Relaxed crystal structures

Sr2ZnGeSi2 (P63/mmc), relaxed in r2SCAN:
{"group": "P6_3/mmc", "cell": {"a": 4.181, "c": 18.853}, "sites": [["Sr", "4e", 0, 0, 0.1276], ["Zn", "2c", "1/3", "2/3", 0.25], ["Ge", "2d", "1/3", "2/3", 0.75], ["Si", "4f", "1/3", "2/3", 0.0165]]}

Li4MgGe (P6/mmm), relaxed in r2SCAN:
{"group": "P6/mmm", "cell": {"a": 4.511, "c": 5.569}, "sites": [["Li", "4h", "1/3", "2/3", 0.2827], ["Mg", "1a", 0, 0, 0], ["Ge", "1b", 0, 0, 0.5]]}

Li4MgGe (P-3m1), relaxed in r2SCAN:
{"group": "P-3m1", "cell": {"a": 4.566, "c": 11.571}, "sites": [["Li", "1a", 0, 0, 0], ["Li", "1b", 0, 0, 0.5], ["Li", "2c", 0, 0, 0.2341], ["Li", "2d", "1/3", "2/3", 0.3266], ["Li", "2d", "1/3", "2/3", 0.597], ["Mg", "2d", "1/3", "2/3", 0.0828], ["Ge", "2d", "1/3", "2/3", 0.8347]]}

Li2NiGe2 (I41/amd), relaxed in r2SCAN:
{"group": "I4_1/amd", "origin": 2, "cell": {"a": 4.034, "c": 17.476}, "sites": [["Li", "8e", 0, 0.25, 0.0437], ["Ni", "4a", 0, 0.75, 0.125], ["Ge", "8e", 0, 0.25, 0.1955]]}

Li2NiGe2 (P4/mbm), relaxed in r2SCAN:
{"group": "P4/mbm", "cell": {"a": 6.086, "c": 4.124}, "sites": [["Li", "4h", 0.1672, 0.6672, 0.5], ["Ni", "2a", 0, 0, 0], ["Ge", "4g", 0.3555, 0.8555, 0]]}

Li2NiGe2 (Pbam), no spin, relaxed in r2SCAN:
{"group": "Pbam", "cell": {"a": 6.195, "b": 5.965, "c": 4.145}, "sites": [["Li", "4h", 0.1501, 0.6853, 0.5], ["Ni", "2a", 0, 0, 0], ["Ge", "4g", 0.3512, 0.8607, 0]]}
